Relaxed structures: Pnma Ir2Si(100) on Pnma SnS(100)

3 cells of Ir2Si(100) on 5 of SnS(100), with [010] along [010]; the film is strained by −0.4% and −3.5% in the plane and +2.5% along its normal. The learned potential PET-MAD placed the film on the substrate, for up to three pairs of terminations. DFT then relaxed up to 6 Å on each side of the interface, with the rest of the substrate held and the rest of the film rigid, and the same atoms of each slab alone.

The interface (60 Ir, 40 S, 30 Si and 40 Sn atoms), relaxed in r2SCAN+rVV10:
170
Lattice="3.9622 0 0 0 22.1295 0 0 0 48" pbc="T T F"
Sn 2.967 3.968 6.949
Sn 2.967 8.394 6.949
Sn 2.967 12.82 6.949
Sn 2.967 17.246 6.949
Sn 2.967 21.672 6.949
S 0.986 2.235 7.313
S 0.986 6.661 7.313
S 0.986 11.087 7.313
S 0.986 15.512 7.313
S 0.986 19.938 7.313
S 2.965 0.009 9.514
S 2.965 4.435 9.514
S 2.965 8.861 9.514
S 2.965 13.287 9.514
S 2.965 17.712 9.514
Sn 0.98 1.739 9.862
Sn 0.98 6.165 9.862
Sn 0.98 10.591 9.862
Sn 0.98 15.017 9.862
Sn 0.98 19.443 9.862
Sn 2.972 2.769 12.56
Sn 2.972 7.195 12.56
Sn 2.972 11.621 12.56
Sn 2.972 16.047 12.56
Sn 2.972 20.473 12.56
S 0.991 0.069 12.906
S 0.991 4.495 12.906
S 0.991 8.921 12.906
S 0.991 13.347 12.906
S 0.991 17.773 12.906
S 2.972 2.282 15.15
S 2.972 6.708 15.15
S 2.972 11.134 15.15
S 2.972 15.56 15.15
S 2.972 19.986 15.15
Sn 0.991 0.557 15.497
Sn 0.991 4.982 15.497
Sn 0.991 9.408 15.497
Sn 0.991 13.834 15.497
Sn 0.991 18.26 15.497
Sn 2.972 3.869 18.142
Sn 2.972 8.295 18.142
Sn 2.972 12.721 18.142
Sn 2.972 17.147 18.142
Sn 2.972 21.573 18.142
S 0.991 2.144 18.488
S 0.991 6.569 18.488
S 0.991 10.995 18.488
S 0.991 15.421 18.488
S 0.991 19.847 18.488
S 2.972 4.356 20.732
S 2.972 8.782 20.732
S 2.972 13.208 20.732
S 2.972 17.634 20.732
S 2.972 22.06 20.732
Sn 0.991 1.656 21.078
Sn 0.991 6.082 21.078
Sn 0.991 10.508 21.078
Sn 0.991 14.934 21.078
Sn 0.991 19.36 21.078
Sn 2.968 20.355 23.522
Sn 3 16.177 23.683
Sn 3.025 11.382 23.876
S 0.991 22.124 23.942
Sn 3.015 2.653 24.036
S 1.046 13.139 24.002
S 1.019 17.753 24.324
Sn 3.07 7.028 24.432
S 1.041 4.334 24.722
S 1.083 8.807 24.713
S 2.972 20.012 25.999
S 3.031 15.324 26.125
S 2.978 1.63 26.424
Sn 1.052 13.512 26.543
Sn 0.979 21.909 26.481
S 3.035 11.66 26.551
S 3.106 6.499 27.027
Sn 1.071 18.015 27.025
Sn 1.063 9.086 27.209
Sn 0.99 4.246 27.259
Ir 3.04 16.48 28.098
Ir 1.149 6.779 28.387
Ir 3.002 2.77 28.461
Ir 3.046 10.314 28.468
Ir 1.063 14.353 28.962
Ir 1.036 21.52 28.974
Ir 1.043 18.864 29.531
Si 1.031 1.71 29.587
Si 3.044 13.084 29.567
Si 3.021 20.322 29.607
Ir 1.021 4.199 29.836
Si 1.097 9.316 29.935
Ir 1.064 11.721 29.857
Si 1.059 16.559 29.853
Si 3.007 5.507 30.112
Ir 3.09 7.883 30.171
Ir 3.019 0.582 30.472
Ir 3.038 15.323 30.637
Ir 3.018 3.171 31.325
Ir 3.043 10.493 31.274
Ir 3.031 18 31.272
Ir 1.054 20.907 31.541
Ir 1.074 6.258 31.572
Ir 1.058 13.688 31.634
Ir 1.045 1.499 32.25
Ir 1.052 8.898 32.341
Ir 1.055 16.35 32.287
Si 1.062 11.395 32.408
Si 1.048 3.956 32.514
Si 1.052 18.746 32.524
Si 3.036 7.567 32.712
Si 3.028 0.194 32.822
Si 3.036 14.963 32.965
Ir 3.042 5.234 33.22
Ir 3.039 12.563 33.234
Ir 3.035 19.994 33.254
Ir 3.031 2.451 33.943
Ir 3.033 9.857 33.952
Ir 3.036 17.245 33.962
Ir 1.054 6.888 34.258
Ir 1.054 14.265 34.258
Ir 1.054 21.641 34.258
Ir 1.052 4.182 34.974
Ir 1.052 11.559 34.974
Ir 1.052 18.935 34.974
Si 1.056 1.771 35.25
Si 1.056 9.147 35.25
Si 1.056 16.524 35.25
Si 3.035 5.456 35.65
Si 3.035 12.832 35.65
Si 3.035 20.209 35.65
Ir 3.036 0.491 35.924
Ir 3.036 7.867 35.924
Ir 3.036 15.244 35.924
Ir 3.036 3.197 36.627
Ir 3.036 10.573 36.627
Ir 3.036 17.95 36.627
Ir 1.057 6.199 36.908
Ir 1.057 13.576 36.908
Ir 1.057 20.952 36.908
Ir 1.057 1.531 37.645
Ir 1.057 8.908 37.645
Ir 1.057 16.284 37.645
Si 1.055 3.911 37.966
Si 1.055 11.288 37.966
Si 1.055 18.664 37.966
Si 3.04 0.339 38.466
Ir 3.037 5.223 38.514
Si 3.04 7.715 38.466
Ir 3.037 12.6 38.514
Si 3.04 15.092 38.466
Ir 3.037 19.976 38.514
Ir 3.038 2.577 39.365
Ir 3.038 9.954 39.365
Ir 3.038 17.33 39.365
Ir 1.059 6.839 39.561
Ir 1.059 14.216 39.561
Ir 1.059 21.592 39.561
Ir 1.054 4.259 40.332
Ir 1.054 11.635 40.332
Ir 1.054 19.012 40.332
Si 1.058 1.804 40.74
Si 1.058 9.181 40.74
Si 1.058 16.557 40.74
Si 3.037 5.476 40.976
Si 3.037 12.853 40.976
Si 3.037 20.229 40.976
Ir 3.037 0.465 41.131
Ir 3.037 7.842 41.131
Ir 3.037 15.218 41.131

The strained slab of Pnma Ir2Si(100) alone (60 Ir and 30 Si atoms), relaxed in r2SCAN+rVV10:
90
Lattice="3.9622 0 0 0 22.1295 0 0 0 25.6" pbc="T T F"
Si 3.068 5.308 6.405
Si 3.068 12.684 6.405
Si 3.068 20.061 6.405
Ir 3.068 2.921 6.69
Ir 3.068 10.297 6.69
Ir 3.068 17.674 6.69
Ir 1.087 6.473 6.926
Ir 1.087 13.849 6.926
Ir 1.087 21.226 6.926
Si 1.087 1.569 7.318
Si 1.087 8.945 7.318
Si 1.087 16.322 7.318
Ir 1.087 4.124 7.951
Ir 1.087 11.5 7.951
Ir 1.087 18.877 7.951
Ir 3.068 0.571 8.308
Ir 3.068 7.947 8.308
Ir 3.068 15.324 8.307
Ir 3.068 3.107 9.275
Ir 3.068 10.483 9.275
Ir 3.068 17.86 9.275
Ir 1.087 6.256 9.505
Ir 1.087 13.632 9.505
Ir 1.087 21.009 9.505
Ir 1.087 1.479 10.192
Ir 1.087 8.855 10.192
Ir 1.087 16.232 10.192
Si 1.087 3.986 10.403
Si 1.087 11.363 10.404
Si 1.087 18.739 10.404
Si 3.068 0.117 10.647
Si 3.068 7.494 10.647
Si 3.068 14.87 10.647
Ir 3.068 5.18 11.149
Ir 3.068 12.557 11.149
Ir 3.068 19.933 11.149
Ir 3.069 2.422 11.867
Ir 3.069 9.799 11.867
Ir 3.069 17.175 11.867
Ir 1.087 6.855 12.161
Ir 1.087 14.231 12.161
Ir 1.087 21.608 12.161
Ir 1.085 4.149 12.877
Ir 1.085 11.525 12.877
Ir 1.085 18.902 12.877
Si 1.089 1.737 13.153
Si 1.089 9.114 13.153
Si 1.089 16.49 13.153
Si 3.068 5.422 13.553
Si 3.068 12.799 13.553
Si 3.068 20.175 13.553
Ir 3.069 0.458 13.827
Ir 3.069 7.834 13.827
Ir 3.069 15.211 13.827
Ir 3.069 3.163 14.53
Ir 3.069 10.54 14.53
Ir 3.069 17.916 14.53
Ir 1.09 6.166 14.811
Ir 1.09 13.542 14.811
Ir 1.09 20.919 14.811
Ir 1.09 1.498 15.548
Ir 1.09 8.874 15.548
Ir 1.09 16.251 15.548
Si 1.088 3.878 15.869
Si 1.088 11.254 15.869
Si 1.088 18.631 15.869
Si 3.073 0.305 16.369
Ir 3.07 5.19 16.416
Si 3.073 7.682 16.369
Ir 3.07 12.566 16.416
Si 3.073 15.058 16.369
Ir 3.07 19.943 16.416
Ir 3.071 2.544 17.268
Ir 3.071 9.92 17.268
Ir 3.071 17.297 17.268
Ir 1.093 6.806 17.464
Ir 1.093 14.182 17.464
Ir 1.093 21.559 17.464
Ir 1.087 4.226 18.235
Ir 1.087 11.602 18.235
Ir 1.087 18.979 18.235
Si 1.091 1.771 18.643
Si 1.091 9.147 18.643
Si 1.091 16.524 18.643
Si 3.07 5.443 18.879
Si 3.07 12.819 18.879
Si 3.07 20.196 18.879
Ir 3.071 0.432 19.034
Ir 3.071 7.808 19.034
Ir 3.071 15.185 19.034

The interface (60 Ir, 40 S, 30 Si and 40 Sn atoms), relaxed in r2SCAN+rVV10:
170
Lattice="3.9622 0 0 0 22.1295 0 0 0 48" pbc="T T F"
Sn 2.967 3.968 6.916
Sn 2.967 8.394 6.916
Sn 2.967 12.82 6.916
Sn 2.967 17.246 6.916
Sn 2.967 21.672 6.916
S 0.986 2.235 7.28
S 0.986 6.661 7.28
S 0.986 11.087 7.28
S 0.986 15.512 7.28
S 0.986 19.938 7.28
S 2.965 0.009 9.48
S 2.965 4.435 9.48
S 2.965 8.861 9.48
S 2.965 13.287 9.48
S 2.965 17.712 9.48
Sn 0.98 1.739 9.828
Sn 0.98 6.165 9.828
Sn 0.98 10.591 9.828
Sn 0.98 15.017 9.828
Sn 0.98 19.443 9.828
Sn 2.972 2.769 12.527
Sn 2.972 7.195 12.527
Sn 2.972 11.621 12.527
Sn 2.972 16.047 12.527
Sn 2.972 20.473 12.527
S 0.991 0.069 12.873
S 0.991 4.495 12.873
S 0.991 8.921 12.873
S 0.991 13.347 12.873
S 0.991 17.773 12.873
S 2.972 2.282 15.117
S 2.972 6.708 15.117
S 2.972 11.134 15.117
S 2.972 15.56 15.117
S 2.972 19.986 15.117
Sn 0.991 0.557 15.463
Sn 0.991 4.982 15.463
Sn 0.991 9.408 15.463
Sn 0.991 13.834 15.463
Sn 0.991 18.26 15.463
Sn 2.972 3.869 18.108
Sn 2.972 8.295 18.108
Sn 2.972 12.721 18.108
Sn 2.972 17.147 18.108
Sn 2.972 21.573 18.108
S 0.991 2.144 18.455
S 0.991 6.569 18.455
S 0.991 10.995 18.455
S 0.991 15.421 18.455
S 0.991 19.847 18.455
S 2.972 4.356 20.699
S 2.972 8.782 20.699
S 2.972 13.208 20.699
S 2.972 17.634 20.699
S 2.972 22.06 20.699
Sn 0.991 1.656 21.045
Sn 0.991 6.082 21.045
Sn 0.991 10.508 21.045
Sn 0.991 14.934 21.045
Sn 0.991 19.36 21.045
Sn 2.844 11.646 23.498
Sn 2.947 16.11 23.453
Sn 3.038 2.653 23.838
S 0.84 13.335 23.818
Sn 3.256 20.289 23.892
Sn 3.065 7.246 24.056
S 1.043 17.801 24.141
S 1.072 4.358 24.283
S 1.227 21.981 24.327
S 1.077 8.981 24.356
S 2.589 15.278 25.87
S 2.696 11.756 26.145
S 3.178 1.903 26.352
Sn 0.774 13.489 26.536
S 2.953 19.926 26.568
S 2.509 6.923 26.715
Sn 1.529 17.407 26.709
Sn 1.436 0.001 26.941
Sn 1.303 4.612 26.868
Sn 1.417 9.321 26.96
Ir 3.319 3.406 28.09
Ir 3.433 10.602 28.076
Ir 3.558 18.217 28.126
Ir 3.616 21.137 28.64
Ir 3.467 6.184 28.776
Ir 3.659 13.567 28.905
Si 3.506 15.963 29.216
Si 3.457 1.284 29.294
Si 3.476 8.509 29.344
Si 1.622 12.35 29.514
Si 1.537 19.756 29.529
Si 1.514 5.043 29.646
Ir 1.449 2.556 29.928
Ir 1.512 17.306 29.918
Ir 1.462 9.954 29.953
Ir 1.547 21.995 30.516
Ir 1.497 7.272 30.552
Ir 1.641 14.637 30.555
Ir 3.484 4.303 30.813
Ir 3.504 19.096 30.812
Ir 3.51 11.649 30.874
Ir 3.521 16.301 31.622
Ir 3.475 1.536 31.654
Ir 3.465 8.941 31.678
Si 3.484 6.517 31.896
Si 3.546 13.89 31.877
Si 3.507 21.273 31.899
Si 1.504 2.82 32.309
Si 1.505 10.21 32.336
Si 1.539 17.584 32.29
Ir 1.506 5.231 32.542
Ir 1.524 12.601 32.566
Ir 1.518 19.977 32.553
Ir 1.506 0.573 33.289
Ir 1.504 7.955 33.294
Ir 1.527 15.339 33.28
Ir 3.497 3.544 33.575
Ir 3.501 10.934 33.602
Ir 3.506 18.292 33.566
Ir 3.496 6.272 34.32
Ir 3.496 13.648 34.32
Ir 3.496 21.025 34.32
Si 3.5 1.307 34.596
Si 3.5 8.683 34.596
Si 3.5 16.06 34.596
Si 1.517 4.998 34.996
Si 1.517 12.375 34.996
Si 1.517 19.751 34.996
Ir 1.518 2.586 35.269
Ir 1.518 9.963 35.269
Ir 1.518 17.339 35.269
Ir 1.518 7.264 35.959
Ir 1.518 14.64 35.959
Ir 1.518 22.017 35.959
Ir 3.5 4.254 36.248
Ir 3.5 11.63 36.248
Ir 3.5 19.007 36.248
Ir 3.503 1.544 36.991
Ir 3.503 8.921 36.991
Ir 3.503 16.297 36.991
Si 3.499 6.558 37.337
Si 3.499 13.934 37.337
Si 3.499 21.311 37.337
Ir 1.518 5.22 37.845
Ir 1.518 12.596 37.845
Ir 1.518 19.973 37.845
Si 1.522 2.701 37.856
Si 1.522 10.078 37.856
Si 1.522 17.454 37.856
Ir 1.524 0.429 38.626
Ir 1.524 7.806 38.626
Ir 1.524 15.182 38.626
Ir 3.503 3.625 38.877
Ir 3.503 11.002 38.877
Ir 3.503 18.378 38.877
Ir 3.498 6.12 39.673
Ir 3.498 13.496 39.673
Ir 3.498 20.873 39.673
Ir 1.516 2.494 40.388
Si 1.519 4.88 40.392
Ir 1.516 9.87 40.388
Si 1.519 12.257 40.392
Ir 1.516 17.247 40.388
Si 1.519 19.633 40.392
Si 3.497 1.197 40.833
Si 3.497 8.574 40.833
Si 3.497 15.95 40.833
Ir 1.515 7.241 41.133
Ir 1.515 14.617 41.133
Ir 1.515 21.994 41.133

The strained slab of Pnma Ir2Si(100) alone (60 Ir and 30 Si atoms), relaxed in r2SCAN+rVV10:
90
Lattice="3.9622 0 0 0 22.1295 0 0 0 25.92" pbc="T T F"
Ir 3.523 3.496 6.541
Ir 3.523 10.873 6.541
Ir 3.523 18.25 6.541
Si 1.542 4.791 6.937
Si 1.542 12.168 6.937
Si 1.542 19.546 6.935
Si 3.523 1.175 7.326
Ir 3.523 6.152 7.295
Si 3.523 8.551 7.326
Ir 3.523 13.529 7.295
Si 3.523 15.928 7.325
Ir 3.523 20.905 7.295
Ir 1.542 2.419 8.084
Ir 1.542 9.796 8.083
Ir 1.542 17.171 8.082
Ir 1.542 7.246 8.844
Ir 1.542 14.622 8.845
Ir 1.542 21.999 8.845
Ir 3.523 4.102 9.09
Ir 3.523 11.478 9.09
Ir 3.523 18.854 9.09
Ir 3.523 1.472 9.824
Ir 3.523 8.849 9.824
Ir 3.523 16.225 9.824
Si 3.523 6.354 9.929
Si 3.523 13.731 9.929
Si 3.523 21.107 9.929
Si 1.542 2.816 10.412
Si 1.542 10.192 10.411
Si 1.542 17.569 10.41
Ir 1.542 5.158 10.753
Ir 1.542 12.534 10.753
Ir 1.542 19.911 10.753
Ir 1.542 0.548 11.48
Ir 1.542 7.924 11.48
Ir 1.542 15.301 11.48
Ir 3.523 3.486 11.768
Ir 3.523 10.863 11.768
Ir 3.523 18.239 11.768
Ir 3.521 6.225 12.491
Ir 3.521 13.602 12.491
Ir 3.521 20.978 12.491
Si 3.525 1.26 12.767
Si 3.525 8.637 12.767
Si 3.525 16.013 12.767
Si 1.542 4.952 13.167
Si 1.542 12.328 13.167
Si 1.542 19.705 13.167
Ir 1.542 2.54 13.441
Ir 1.542 9.916 13.441
Ir 1.542 17.293 13.441
Ir 1.543 7.218 14.131
Ir 1.543 14.594 14.131
Ir 1.543 21.971 14.131
Ir 3.525 4.208 14.419
Ir 3.525 11.584 14.419
Ir 3.525 18.961 14.419
Ir 3.528 1.498 15.163
Ir 3.528 8.874 15.163
Ir 3.528 16.25 15.163
Si 3.524 6.511 15.508
Si 3.524 13.888 15.508
Si 3.524 21.264 15.508
Si 1.547 2.655 16.027
Ir 1.542 5.173 16.016
Si 1.547 10.031 16.027
Ir 1.542 12.55 16.016
Si 1.547 17.408 16.027
Ir 1.542 19.926 16.016
Ir 1.549 0.383 16.798
Ir 1.549 7.759 16.798
Ir 1.549 15.136 16.798
Ir 3.528 3.579 17.048
Ir 3.528 10.955 17.048
Ir 3.528 18.332 17.048
Ir 3.523 6.073 17.844
Ir 3.523 13.45 17.844
Ir 3.523 20.826 17.844
Ir 1.541 2.447 18.56
Si 1.544 4.834 18.564
Ir 1.541 9.824 18.56
Si 1.544 12.21 18.564
Ir 1.541 17.2 18.56
Si 1.544 19.587 18.564
Si 3.522 1.151 19.004
Si 3.522 8.527 19.004
Si 3.522 15.904 19.004
Ir 1.54 7.194 19.305
Ir 1.54 14.571 19.305
Ir 1.54 21.947 19.305

The interface (60 Ir, 40 S, 30 Si and 40 Sn atoms), relaxed in r2SCAN+rVV10:
170
Lattice="3.9622 0 0 0 22.1295 0 0 0 48" pbc="T T F"
Sn 2.967 3.968 6.692
Sn 2.967 8.394 6.692
Sn 2.967 12.82 6.692
Sn 2.967 17.246 6.692
Sn 2.967 21.672 6.692
S 0.986 2.235 7.056
S 0.986 6.661 7.056
S 0.986 11.087 7.056
S 0.986 15.512 7.056
S 0.986 19.938 7.056
S 2.965 0.009 9.256
S 2.965 4.435 9.256
S 2.965 8.861 9.256
S 2.965 13.287 9.256
S 2.965 17.712 9.256
Sn 0.98 1.739 9.604
Sn 0.98 6.165 9.604
Sn 0.98 10.591 9.604
Sn 0.98 15.017 9.604
Sn 0.98 19.443 9.604
Sn 2.972 2.769 12.303
Sn 2.972 7.195 12.303
Sn 2.972 11.621 12.303
Sn 2.972 16.047 12.303
Sn 2.972 20.473 12.303
S 0.991 0.069 12.649
S 0.991 4.495 12.649
S 0.991 8.921 12.649
S 0.991 13.347 12.649
S 0.991 17.773 12.649
S 2.972 2.282 14.893
S 2.972 6.708 14.893
S 2.972 11.134 14.893
S 2.972 15.56 14.893
S 2.972 19.986 14.893
Sn 0.991 0.557 15.239
Sn 0.991 4.982 15.239
Sn 0.991 9.408 15.239
Sn 0.991 13.834 15.239
Sn 0.991 18.26 15.239
Sn 2.972 3.869 17.884
Sn 2.972 8.295 17.884
Sn 2.972 12.721 17.884
Sn 2.972 17.147 17.884
Sn 2.972 21.573 17.884
S 0.991 2.144 18.231
S 0.991 6.569 18.231
S 0.991 10.995 18.231
S 0.991 15.421 18.231
S 0.991 19.847 18.231
S 2.972 4.356 20.475
S 2.972 8.782 20.475
S 2.972 13.208 20.475
S 2.972 17.634 20.475
S 2.972 22.06 20.475
Sn 0.991 1.656 20.821
Sn 0.991 6.082 20.821
Sn 0.991 10.508 20.821
Sn 0.991 14.934 20.821
Sn 0.991 19.36 20.821
Sn 3.025 20.53 23.287
Sn 2.977 2.68 23.352
Sn 2.856 16.111 23.485
S 1.04 0.077 23.626
Sn 3.156 7.01 23.632
Sn 2.831 11.824 23.86
S 0.884 17.828 23.904
S 1.13 8.778 24.009
S 0.855 13.545 24.047
S 1.023 4.277 24.055
S 2.921 1.788 25.818
S 3.088 20.338 25.913
S 2.78 15.649 26.058
S 3.382 6.538 26.196
Sn 0.892 0.142 26.383
Sn 0.745 18.333 26.4
Sn 0.741 8.848 26.53
S 2.768 11.982 26.509
Sn 0.805 4.419 26.638
Sn 0.796 13.94 26.798
Ir 2.816 2.885 27.816
Ir 2.743 17.171 27.808
Ir 2.772 10.124 27.887
Ir 0.75 0.981 28.868
Ir 0.75 15.591 28.962
Ir 0.784 8.395 29.088
Si 0.771 10.841 29.214
Si 0.759 18.072 29.183
Si 0.793 3.39 29.262
Si 2.746 21.781 29.426
Si 2.761 7.054 29.496
Si 2.737 14.378 29.588
Ir 2.742 19.363 29.797
Ir 2.755 4.696 29.931
Ir 2.747 12.032 29.955
Ir 2.757 1.964 30.55
Ir 2.74 16.686 30.571
Ir 2.768 9.35 30.659
Ir 0.771 21.116 30.81
Ir 0.778 6.377 30.888
Ir 0.765 13.717 30.943
Ir 0.764 18.371 31.602
Ir 0.77 3.606 31.66
Ir 0.774 10.989 31.687
Si 0.773 1.195 31.864
Si 0.778 8.583 31.899
Si 0.764 15.967 31.893
Si 2.748 19.705 32.169
Si 2.752 4.924 32.292
Si 2.753 12.324 32.302
Ir 2.752 22.077 32.548
Ir 2.756 7.307 32.594
Ir 2.748 14.716 32.592
Ir 2.751 2.67 33.305
Ir 2.754 10.052 33.324
Ir 2.748 17.456 33.284
Ir 0.773 5.635 33.596
Ir 0.77 13.027 33.612
Ir 0.77 20.386 33.566
Ir 0.768 0.999 34.321
Ir 0.768 8.375 34.321
Ir 0.768 15.752 34.321
Si 0.771 3.41 34.597
Si 0.771 10.787 34.597
Si 0.771 18.163 34.597
Si 2.75 7.102 34.997
Si 2.75 14.478 34.997
Si 2.75 21.855 34.997
Ir 2.752 4.69 35.271
Ir 2.752 12.066 35.271
Ir 2.752 19.443 35.271
Ir 2.752 1.954 35.985
Ir 2.752 9.331 35.985
Ir 2.752 16.707 35.985
Ir 0.773 6.374 36.278
Ir 0.773 13.75 36.278
Ir 0.773 21.127 36.278
Ir 0.773 3.63 36.979
Ir 0.773 11.007 36.979
Ir 0.773 18.383 36.979
Si 0.771 1.269 37.377
Si 0.771 8.645 37.377
Si 0.771 16.022 37.377
Si 2.755 4.839 37.76
Si 2.755 12.215 37.76
Si 2.755 19.592 37.76
Ir 2.752 7.338 37.961
Ir 2.752 14.714 37.961
Ir 2.752 22.091 37.961
Ir 2.754 2.601 38.663
Ir 2.754 9.978 38.663
Ir 2.754 17.354 38.663
Ir 0.775 5.65 38.86
Ir 0.775 13.026 38.86
Ir 0.775 20.403 38.86
Ir 0.77 1.005 39.771
Ir 0.77 8.382 39.771
Ir 0.77 15.758 39.771
Si 0.772 3.322 40.266
Si 0.772 10.699 40.266
Si 0.772 18.075 40.266
Ir 2.753 4.653 40.413
Ir 2.753 12.03 40.413
Ir 2.753 19.406 40.413
Si 2.751 7.253 40.543
Si 2.751 14.63 40.543
Si 2.751 22.006 40.543
Ir 0.77 6.14 41.363
Ir 0.77 13.517 41.363
Ir 0.77 20.893 41.363

The strained slab of Pnma Ir2Si(100) alone (60 Ir and 30 Si atoms), relaxed in r2SCAN+rVV10:
90
Lattice="3.9622 0 0 0 22.1295 0 0 0 26.88" pbc="T T F"
Ir 2.747 2.499 6.834
Ir 2.747 9.876 6.834
Ir 2.747 17.252 6.834
Si 0.766 3.674 7.54
Si 0.766 11.05 7.54
Si 0.766 18.427 7.54
Ir 0.766 0.998 7.781
Ir 0.766 8.374 7.781
Ir 0.766 15.751 7.781
Si 2.747 7.013 7.952
Si 2.747 14.39 7.952
Si 2.747 21.766 7.952
Ir 2.747 4.704 8.411
Ir 2.747 12.081 8.411
Ir 2.747 19.457 8.411
Ir 2.747 1.913 9.336
Ir 2.747 9.29 9.336
Ir 2.747 16.666 9.336
Ir 0.766 6.324 9.584
Ir 0.766 13.701 9.584
Ir 0.766 21.077 9.584
Ir 0.766 3.633 10.194
Ir 0.766 11.009 10.194
Ir 0.766 18.386 10.194
Si 0.766 1.185 10.499
Si 0.766 8.562 10.499
Si 0.766 15.938 10.499
Si 2.747 4.977 10.774
Si 2.747 12.354 10.775
Si 2.747 19.73 10.774
Ir 2.747 7.305 11.271
Ir 2.747 14.681 11.271
Ir 2.747 22.058 11.271
Ir 2.748 2.719 11.933
Ir 2.748 10.095 11.933
Ir 2.748 17.471 11.933
Ir 0.766 5.614 12.224
Ir 0.766 12.991 12.224
Ir 0.766 20.367 12.224
Ir 0.764 1.01 12.964
Ir 0.764 8.387 12.964
Ir 0.764 15.763 12.964
Si 0.768 3.422 13.24
Si 0.768 10.799 13.24
Si 0.768 18.175 13.24
Si 2.747 7.113 13.64
Si 2.747 14.49 13.64
Si 2.747 21.866 13.64
Ir 2.748 4.702 13.914
Ir 2.748 12.078 13.914
Ir 2.748 19.454 13.914
Ir 2.748 1.966 14.628
Ir 2.748 9.342 14.628
Ir 2.748 16.719 14.628
Ir 0.769 6.386 14.921
Ir 0.769 13.762 14.921
Ir 0.769 21.139 14.921
Ir 0.769 3.642 15.622
Ir 0.769 11.018 15.622
Ir 0.769 18.395 15.622
Si 0.767 1.281 16.02
Si 0.767 8.657 16.02
Si 0.767 16.034 16.02
Si 2.751 4.851 16.403
Si 2.751 12.227 16.403
Si 2.751 19.604 16.403
Ir 2.748 7.349 16.604
Ir 2.748 14.726 16.604
Ir 2.748 22.102 16.604
Ir 2.75 2.613 17.306
Ir 2.75 9.989 17.306
Ir 2.75 17.366 17.306
Ir 0.771 5.661 17.503
Ir 0.771 13.038 17.503
Ir 0.771 20.414 17.503
Ir 0.766 1.017 18.414
Ir 0.766 8.393 18.414
Ir 0.766 15.77 18.414
Si 0.768 3.334 18.909
Si 0.768 10.711 18.909
Si 0.768 18.087 18.909
Ir 2.749 4.665 19.056
Ir 2.749 12.041 19.056
Ir 2.749 19.418 19.056
Si 2.747 7.265 19.186
Si 2.747 14.642 19.186
Si 2.747 22.018 19.186
Ir 0.766 6.152 20.006
Ir 0.766 13.528 20.006
Ir 0.766 20.905 20.006
